Relaxed point defects in Cd2TeZnSe2 (P3m1)

Each is one defect in a periodic cell, named by the atoms that it adds and removes. Nearby atoms may have rearranged, and its site needn't be the most stable one. Unless it was free, the lattice is the bulk crystal's, which may come from another functional.

One interstitial Cd atom (Cd49Se48Te24Zn24, charge +2), relaxed in r2SCAN+rVV10:
145
Lattice="6.4652 11.198 -10.5468 6.4652 11.198 10.5468 12.9304 -7.4654 -10.5468" pbc="T T T"
Zn 17.242 2.495 -17.403
Zn 15.094 6.213 -17.406
Zn 19.379 6.21 -17.423
Se 17.239 2.474 -14.969
Se 15.082 6.219 -14.973
Se 19.35 6.235 -14.98
Cd 15.089 1.231 -14.073
Cd 12.94 4.968 -14.083
Cd 17.206 4.952 -14.096
Cd 15.085 8.698 -14.074
Cd 19.365 8.719 -14.093
Se 10.806 1.253 -11.461
Se 12.958 4.973 -11.451
Se 17.239 4.99 -11.459
Se 19.343 8.73 -11.459
Se 21.533 12.426 -11.458
Se 12.937 -2.499 -11.434
Se 15.106 1.24 -11.441
Se 10.794 8.717 -11.438
Se 15.08 8.705 -11.444
Cd 12.961 -0.011 -10.543
Cd 19.232 3.62 -10.471
Cd 10.832 3.729 -10.519
Cd 15.092 3.723 -10.534
Cd 8.659 7.481 -10.525
Cd 12.937 7.455 -10.54
Cd 17.208 7.464 -10.512
Cd 6.481 11.197 -10.541
Cd 10.784 11.199 -10.529
Cd 15.088 11.188 -10.538
Cd 19.374 11.214 -10.517
Cd 23.713 11.383 -10.469
Cd 21.403 7.538 -10.431
Te 10.771 -3.734 -7.736
Te 15.077 -3.733 -7.713
Te 8.615 -0.001 -7.697
Te 12.929 -0.003 -7.734
Te 6.471 3.723 -7.671
Te 10.788 3.728 -7.721
Te 15.09 3.722 -7.727
Te 12.934 7.444 -7.733
Te 8.626 7.451 -7.723
Te 17.238 7.458 -7.712
Te 6.468 11.188 -7.73
Te 10.78 11.174 -7.711
Te 15.095 11.187 -7.729
Te 19.395 11.196 -7.716
Te 12.951 14.93 -7.716
Te 17.257 14.932 -7.733
Te 21.558 14.924 -7.727
Zn 10.782 13.681 -6.985
Zn 10.785 -1.251 -6.856
Zn 15.085 -1.232 -6.871
Zn 12.939 2.479 -6.858
Zn 17.233 2.482 -6.857
Zn 10.783 6.215 -6.854
Zn 15.083 6.207 -6.857
Zn 8.611 9.938 -6.873
Zn 12.954 9.927 -6.888
Zn 17.243 9.949 -6.854
Zn 15.119 13.675 -6.89
Zn 19.404 13.689 -6.857
Zn 8.652 2.495 -6.837
Zn 6.482 6.228 -6.836
Zn 19.373 6.219 -6.833
Zn 21.537 9.967 -6.835
Se 6.474 -1.249 -4.405
Se 10.76 -1.243 -4.424
Se 15.044 -1.221 -4.429
Se 4.315 2.479 -4.404
Se 8.622 2.475 -4.408
Se 12.923 2.482 -4.425
Se 17.246 2.489 -4.423
Se 6.464 6.199 -4.406
Se 10.774 6.188 -4.421
Se 15.09 6.194 -4.423
Se 19.398 6.21 -4.403
Se 8.622 9.89 -4.43
Se 12.941 9.886 -4.44
Se 17.259 9.937 -4.418
Se 21.556 9.946 -4.404
Se 10.783 13.676 -4.411
Se 15.145 13.701 -4.442
Se 19.418 13.685 -4.423
Se 12.979 17.44 -4.425
Se 17.263 17.427 -4.421
Cd 15.124 8.673 -3.554
Cd 13.086 12.348 -3.642
Cd 8.484 12.353 -3.635
Cd 17.287 12.419 -3.553
Cd 10.778 16.328 -3.631
Cd 4.321 -2.486 -3.524
Cd 6.469 1.236 -3.519
Cd 10.776 1.24 -3.529
Cd 15.084 1.279 -3.549
Cd 4.305 4.965 -3.52
Cd 8.618 4.957 -3.525
Cd 12.936 4.963 -3.537
Cd 17.245 4.973 -3.526
Cd 6.438 8.68 -3.544
Cd 10.783 8.662 -3.55
Cd 19.411 8.694 -3.52
Cd 15.126 16.182 -3.549
Cd 10.791 13.67 -1.727
Se 2.167 1.239 -0.884
Se 6.47 1.234 -0.885
Se 10.769 1.239 -0.898
Se 8.618 4.945 -0.892
Se 12.941 4.943 -0.905
Se 4.315 4.961 -0.885
Se 17.247 4.951 -0.894
Se 10.788 8.623 -0.917
Se 6.485 8.673 -0.908
Se 15.087 8.668 -0.915
Se 8.606 12.411 -0.884
Se 12.974 12.411 -0.888
Se 10.784 16.191 -0.881
Se 15.16 16.194 -0.916
Se 12.963 19.897 -0.907
Cd 2.161 3.725 0.015
Cd 6.463 3.714 0.013
Cd 10.781 3.72 0.007
Cd 15.091 3.721 0.014
Cd 4.313 7.443 0.009
Cd 8.619 7.411 0.023
Cd 12.956 7.407 0.024
Cd 17.259 7.434 0.003
Cd 10.793 11.002 0.116
Cd 15.282 11.077 0.079
Cd 13.1 15.004 0.116
Te 12.937 7.449 2.821
Te 4.315 7.463 2.819
Te 8.627 7.457 2.825
Te 6.477 11.193 2.85
Te 10.786 11.181 2.875
Te 8.616 14.926 2.879
Te 10.78 18.649 2.853
Zn 6.467 6.23 3.68
Zn 10.781 6.215 3.693
Zn 8.621 9.93 3.711
Zn 12.945 9.914 3.714
Zn 10.775 13.675 3.714
Se 8.633 9.957 6.141
Cd 6.471 8.741 7.003
Cd 8.623 12.444 7.028

Te in place of one Zn atom (Cd48Se48Te25Zn23, charge +2), relaxed in r2SCAN+rVV10:
144
Lattice="6.4652 11.198 -10.5468 6.4652 11.198 10.5468 12.9304 -7.4654 -10.5468" pbc="T T T"
Zn 17.148 2.438 -17.391
Zn 14.982 6.186 -17.404
Te 19.387 6.225 -17.361
Se 17.255 2.487 -14.977
Se 15.092 6.236 -14.987
Se 19.423 6.214 -14.613
Cd 15.08 1.245 -14.101
Cd 12.926 4.984 -14.095
Cd 15.064 8.72 -14.077
Cd 17.131 4.918 -14.005
Cd 19.393 8.848 -13.998
Se 12.925 -2.448 -11.491
Se 15.092 1.259 -11.467
Se 12.934 4.98 -11.463
Se 10.783 8.698 -11.465
Se 15.084 8.71 -11.453
Se 21.545 12.435 -11.463
Se 17.229 4.975 -11.399
Se 19.394 8.723 -11.394
Cd 15.084 -3.727 -10.747
Cd 12.93 0.044 -10.579
Cd 17.237 0.016 -10.566
Cd 10.781 3.744 -10.559
Cd 8.639 7.454 -10.568
Cd 10.809 11.179 -10.586
Cd 15.093 11.198 -10.553
Cd 23.691 11.191 -10.564
Cd 15.061 3.732 -10.525
Cd 12.935 7.46 -10.549
Cd 17.223 7.477 -10.528
Cd 19.386 11.226 -10.526
Te 10.554 -3.592 -7.893
Te 6.479 10.959 -7.872
Te 8.596 0.019 -7.754
Te 12.926 0.021 -7.76
Te 8.626 7.441 -7.752
Te 10.798 11.186 -7.771
Te 12.951 14.934 -7.751
Te 21.54 14.932 -7.76
Te 6.46 3.735 -7.741
Te 10.776 3.733 -7.75
Te 15.085 3.734 -7.724
Te 12.939 7.458 -7.744
Te 17.244 7.47 -7.724
Te 15.097 11.198 -7.746
Te 19.399 11.204 -7.725
Te 17.245 14.932 -7.744
Zn 8.619 2.514 -6.872
Zn 12.926 2.514 -6.865
Zn 17.24 2.504 -6.863
Zn 6.466 6.216 -6.863
Zn 10.798 6.212 -6.873
Zn 15.094 6.227 -6.866
Zn 19.393 6.221 -6.865
Zn 12.965 9.939 -6.889
Zn 21.54 9.946 -6.863
Zn 17.247 9.961 -6.865
Zn 15.107 13.677 -6.872
Zn 19.383 13.683 -6.862
Zn 10.764 -1.115 -6.839
Zn 15.08 -1.117 -6.827
Zn 8.737 9.889 -6.841
Zn 10.884 13.619 -6.843
Se 12.916 9.963 -4.457
Se 6.463 -1.243 -4.432
Se 10.764 -1.245 -4.428
Se 15.099 -1.247 -4.418
Se 4.318 2.492 -4.43
Se 8.62 2.487 -4.441
Se 12.926 2.481 -4.436
Se 17.244 2.477 -4.432
Se 6.477 6.217 -4.436
Se 10.776 6.21 -4.441
Se 15.076 6.224 -4.432
Se 19.396 6.222 -4.426
Se 8.624 9.934 -4.43
Se 17.235 9.965 -4.432
Se 21.563 9.961 -4.432
Se 10.794 13.692 -4.431
Se 15.097 13.691 -4.442
Se 19.406 13.7 -4.434
Se 12.944 17.407 -4.437
Se 17.247 17.422 -4.439
Cd 6.47 1.246 -3.556
Cd 4.321 4.978 -3.566
Cd 12.929 4.97 -3.558
Cd 17.232 4.974 -3.599
Cd 15.071 8.721 -3.59
Cd 19.396 8.722 -3.6
Cd 17.251 12.453 -3.561
Cd 10.768 1.262 -3.543
Cd 15.084 1.262 -3.549
Cd 8.628 4.968 -3.548
Cd 6.468 8.684 -3.535
Cd 10.8 8.683 -3.546
Cd 12.967 12.435 -3.545
Cd 10.803 16.184 -3.534
Cd 15.104 16.172 -3.548
Cd 8.772 12.354 -3.443
Se 2.183 1.228 -0.941
Se 6.479 1.243 -0.92
Se 10.775 1.246 -0.913
Se 4.338 4.993 -0.924
Se 8.623 4.979 -0.914
Se 12.916 4.977 -0.921
Se 17.206 4.964 -0.944
Se 6.468 8.71 -0.91
Se 10.763 8.715 -0.915
Se 15.034 8.74 -0.945
Se 12.923 12.45 -0.914
Se 17.237 12.456 -0.923
Se 10.777 16.17 -0.909
Se 15.088 16.17 -0.915
Se 12.931 19.868 -0.93
Se 8.634 12.433 -0.841
Cd 17.214 7.484 -0.227
Cd 6.482 3.723 -0.021
Cd 10.768 3.729 -0.007
Cd 15.049 3.718 -0.03
Cd 8.621 7.46 -0.003
Cd 12.905 7.457 -0.022
Cd 6.462 11.183 0.013
Cd 10.804 11.184 0.031
Cd 15.086 11.224 -0.021
Cd 8.633 14.94 0.014
Cd 12.938 14.934 -0.004
Te 2.355 3.853 2.686
Te 4.322 7.474 2.8
Te 8.613 7.465 2.806
Te 12.901 7.48 2.791
Te 6.466 11.197 2.819
Te 10.773 11.199 2.83
Te 8.618 14.928 2.82
Te 10.771 18.649 2.8
Zn 6.47 6.221 3.684
Zn 10.756 6.214 3.679
Zn 8.617 9.948 3.682
Zn 12.923 9.962 3.687
Zn 10.776 13.694 3.683
Se 8.622 9.945 6.116
Cd 6.472 8.697 6.974
Cd 10.776 8.707 6.992
Cd 8.628 12.438 6.951
Cd 6.461 11.19 10.338

One Zn vacancy (Cd48Se48Te24Zn23, charge -2), relaxed in r2SCAN+rVV10:
143
Lattice="6.4652 11.198 -10.5468 6.4652 11.198 10.5468 12.9304 -7.4654 -10.5468" pbc="T T T"
Te 19.399 3.926 -18.192
Zn 17.356 2.539 -17.45
Zn 15.184 6.296 -17.446
Se 19.394 6.219 -15.186
Se 17.24 2.517 -14.98
Se 15.11 6.204 -14.978
Cd 15.119 1.264 -14.092
Cd 12.964 4.988 -14.099
Cd 17.367 5.046 -14.12
Cd 19.396 8.562 -14.118
Cd 15.125 8.687 -14.113
Se 17.235 4.974 -11.456
Se 15.091 8.708 -11.455
Se 19.395 8.715 -11.455
Se 12.928 -2.519 -11.416
Se 15.079 1.236 -11.446
Se 12.929 4.975 -11.448
Se 10.774 8.717 -11.439
Se 21.555 12.456 -11.446
Cd 19.396 3.743 -10.552
Cd 12.936 -0.036 -10.515
Cd 10.777 3.726 -10.539
Cd 15.093 3.726 -10.547
Cd 8.609 7.473 -10.531
Cd 12.934 7.468 -10.545
Cd 17.253 7.458 -10.548
Cd 21.542 7.46 -10.549
Cd 10.746 11.216 -10.512
Cd 15.086 11.195 -10.542
Cd 19.407 11.196 -10.549
Cd 6.465 11.184 -10.389
Te 8.625 -0.004 -7.722
Te 12.931 -0.029 -7.712
Te 17.231 -0.006 -7.72
Te 6.463 3.734 -7.729
Te 10.78 3.727 -7.723
Te 15.081 3.729 -7.729
Te 19.391 3.734 -7.731
Te 8.622 7.469 -7.721
Te 12.932 7.466 -7.729
Te 17.24 7.467 -7.729
Te 21.547 7.467 -7.729
Te 10.76 11.211 -7.709
Te 15.086 11.197 -7.725
Te 19.398 11.202 -7.73
Te 23.706 11.211 -7.723
Te 12.93 14.929 -7.726
Te 17.247 14.932 -7.722
Te 21.575 14.947 -7.706
Te 10.937 -3.822 -7.647
Te 14.921 -3.833 -7.646
Zn 10.764 -1.359 -6.898
Zn 15.099 -1.368 -6.902
Zn 8.618 2.48 -6.86
Zn 12.934 2.452 -6.864
Zn 17.238 2.479 -6.858
Zn 6.463 6.231 -6.859
Zn 10.77 6.223 -6.859
Zn 15.085 6.217 -6.857
Zn 19.396 6.222 -6.854
Zn 8.514 10 -6.917
Zn 12.909 9.967 -6.861
Zn 17.246 9.959 -6.856
Zn 21.56 9.962 -6.858
Zn 15.083 13.694 -6.859
Zn 19.43 13.703 -6.866
Zn 10.686 13.766 -6.912
Se 6.476 -1.251 -4.415
Se 10.803 -1.257 -4.431
Se 15.056 -1.259 -4.433
Se 4.307 2.489 -4.415
Se 8.625 2.49 -4.417
Se 12.932 2.486 -4.419
Se 17.233 2.492 -4.417
Se 6.463 6.236 -4.415
Se 10.78 6.227 -4.417
Se 15.095 6.215 -4.417
Se 19.395 6.221 -4.417
Se 17.251 9.95 -4.416
Se 8.623 9.983 -4.444
Se 12.936 9.951 -4.418
Se 21.544 9.958 -4.418
Se 10.75 13.669 -4.44
Se 15.083 13.68 -4.417
Se 19.399 13.685 -4.421
Se 12.915 17.413 -4.414
Se 17.241 17.415 -4.417
Cd 10.783 1.209 -3.55
Cd 10.747 8.736 -3.553
Cd 6.469 8.757 -3.565
Cd 8.495 12.513 -3.578
Cd 12.894 12.454 -3.553
Cd 10.735 16.15 -3.565
Cd 6.466 1.241 -3.534
Cd 15.084 1.205 -3.545
Cd 4.309 4.985 -3.527
Cd 8.616 4.985 -3.54
Cd 12.934 4.973 -3.532
Cd 17.249 4.973 -3.487
Cd 15.09 8.707 -3.529
Cd 19.403 8.704 -3.488
Cd 17.247 12.443 -3.533
Cd 15.076 16.176 -3.54
Se 6.46 1.242 -0.893
Se 10.777 1.247 -0.9
Se 2.132 1.259 -0.87
Se 4.299 4.975 -0.895
Se 8.62 4.978 -0.897
Se 12.942 4.975 -0.891
Se 17.267 4.996 -0.869
Se 6.461 8.714 -0.909
Se 10.775 8.708 -0.904
Se 15.093 8.707 -0.897
Se 8.622 12.441 -0.912
Se 12.932 12.443 -0.904
Se 17.247 12.434 -0.892
Se 10.768 16.177 -0.91
Se 15.084 16.176 -0.897
Se 12.928 19.92 -0.895
Cd 6.453 3.74 0.013
Cd 10.783 3.736 0.008
Cd 15.122 3.749 0.036
Cd 4.312 7.462 0.015
Cd 8.613 7.474 0.003
Cd 12.937 7.472 0.011
Cd 10.769 11.202 -0.004
Cd 15.084 11.191 0.014
Cd 12.919 14.934 0
Cd 10.78 18.666 0.011
Cd 2.169 3.743 0.159
Cd 17.222 7.478 0.159
Te 8.616 7.467 2.821
Te 12.939 7.464 2.821
Te 10.773 11.2 2.816
Zn 6.456 6.219 3.689
Zn 10.784 6.232 3.687
Zn 8.618 9.959 3.69
Zn 12.935 9.953 3.688
Zn 10.773 13.69 3.691
Se 8.618 9.958 6.131
Cd 6.458 8.708 7.019
Cd 10.778 8.712 7.013
Cd 8.615 12.446 7.057

One Cd vacancy (Cd47Se48Te24Zn24, charge -2), relaxed in r2SCAN+rVV10:
143
Lattice="6.4652 11.198 -10.5468 6.4652 11.198 10.5468 12.9304 -7.4654 -10.5468" pbc="T T T"
Zn 17.274 2.498 -17.392
Zn 15.091 6.227 -17.402
Zn 19.407 6.221 -17.263
Se 17.27 2.502 -14.959
Se 15.121 6.203 -14.964
Se 21.551 9.92 -14.96
Se 19.651 6.073 -14.893
Cd 15.128 1.265 -14.099
Cd 12.954 4.977 -14.094
Cd 17.402 5.051 -14.146
Cd 19.412 8.533 -14.145
Cd 15.104 8.698 -14.099
Se 12.935 -2.494 -11.45
Se 15.084 1.24 -11.451
Se 17.265 4.962 -11.473
Se 10.771 8.708 -11.451
Se 15.095 8.703 -11.45
Se 19.421 8.694 -11.473
Se 21.553 12.444 -11.451
Se 12.931 4.971 -11.448
Cd 15.121 3.744 -10.564
Cd 17.279 7.443 -10.579
Cd 19.405 11.16 -10.563
Cd 12.931 -0.002 -10.54
Cd 10.764 3.734 -10.549
Cd 8.614 7.464 -10.52
Cd 12.934 7.466 -10.545
Cd 6.471 11.192 -10.508
Cd 10.773 11.199 -10.514
Cd 15.087 11.194 -10.545
Te 10.796 -3.744 -7.706
Te 8.616 -0.003 -7.736
Te 12.936 -0.005 -7.727
Te 17.238 -0.001 -7.738
Te 6.461 3.735 -7.743
Te 10.772 3.735 -7.729
Te 15.087 3.729 -7.74
Te 8.621 7.497 -7.705
Te 12.934 7.466 -7.732
Te 17.244 7.464 -7.748
Te 6.484 11.21 -7.715
Te 10.77 11.203 -7.717
Te 15.087 11.194 -7.732
Te 19.4 11.196 -7.739
Te 12.906 14.916 -7.707
Te 17.238 14.932 -7.73
Te 21.558 14.926 -7.724
Zn 10.772 -1.249 -6.856
Zn 8.611 2.489 -6.863
Zn 12.931 2.487 -6.861
Zn 17.258 2.491 -6.874
Zn 6.472 6.226 -6.858
Zn 10.768 6.231 -6.855
Zn 15.091 6.223 -6.865
Zn 19.408 6.215 -6.877
Zn 21.562 9.939 -6.876
Zn 17.243 9.951 -6.864
Zn 15.075 13.69 -6.855
Zn 19.398 13.688 -6.86
Zn 15.093 -1.272 -6.846
Zn 12.916 9.964 -6.845
Zn 8.63 9.978 -6.711
Zn 10.765 13.672 -6.71
Se 10.808 -1.268 -4.418
Se 6.47 -1.249 -4.427
Se 4.313 2.498 -4.426
Se 8.63 2.492 -4.421
Se 12.938 2.492 -4.419
Se 17.237 2.481 -4.43
Se 15.088 6.225 -4.423
Se 19.398 6.219 -4.432
Se 6.473 6.266 -4.419
Se 10.773 6.261 -4.416
Se 17.238 9.949 -4.423
Se 12.909 9.965 -4.413
Se 21.556 9.96 -4.432
Se 15.047 13.667 -4.416
Se 19.394 13.676 -4.419
Se 12.895 17.389 -4.42
Se 17.24 17.407 -4.42
Se 8.626 10.257 -4.342
Se 10.515 13.531 -4.342
Cd 15.088 1.196 -3.552
Cd 6.618 8.814 -3.599
Cd 10.635 8.812 -3.601
Cd 12.768 12.513 -3.599
Cd 10.759 15.991 -3.599
Cd 6.469 1.247 -3.546
Cd 10.787 1.222 -3.547
Cd 4.332 4.999 -3.545
Cd 8.621 4.998 -3.548
Cd 12.916 4.993 -3.545
Cd 17.242 4.97 -3.544
Cd 15.052 8.729 -3.546
Cd 19.404 8.712 -3.544
Cd 17.217 12.447 -3.545
Cd 15.066 16.163 -3.547
Se 8.617 12.442 -1.215
Se 2.155 1.243 -0.907
Se 6.464 1.245 -0.905
Se 10.781 1.243 -0.901
Se 4.308 4.981 -0.904
Se 8.613 4.987 -0.9
Se 12.932 4.984 -0.899
Se 17.248 4.974 -0.902
Se 6.464 8.74 -0.928
Se 10.775 8.738 -0.928
Se 15.093 8.704 -0.9
Se 12.901 12.425 -0.927
Se 17.232 12.437 -0.9
Se 10.747 16.159 -0.928
Se 15.07 16.174 -0.899
Se 12.926 19.906 -0.903
Cd 6.608 11.28 -0.072
Cd 10.627 11.279 -0.073
Cd 8.62 14.764 -0.072
Cd 2.163 3.73 0.038
Cd 6.461 3.737 0.023
Cd 10.769 3.739 -0.002
Cd 15.089 3.732 0.009
Cd 4.342 7.487 -0.011
Cd 8.618 7.511 -0.031
Cd 12.9 7.493 -0.015
Cd 17.246 7.462 0.025
Cd 15.044 11.21 -0.015
Cd 12.887 14.907 -0.029
Cd 10.773 18.624 -0.011
Te 2.158 3.713 2.833
Te 8.617 7.466 2.802
Te 12.931 7.468 2.811
Te 6.471 11.201 2.776
Te 10.767 11.202 2.777
Te 8.622 14.923 2.776
Te 10.777 18.667 2.807
Zn 6.465 6.216 3.688
Zn 10.771 6.23 3.684
Zn 8.621 9.964 3.675
Zn 12.913 9.964 3.676
Zn 10.767 13.681 3.677
Se 8.611 9.944 6.12
Cd 6.456 8.678 7.003
Cd 10.773 8.704 7.002
Cd 8.625 12.438 7.002
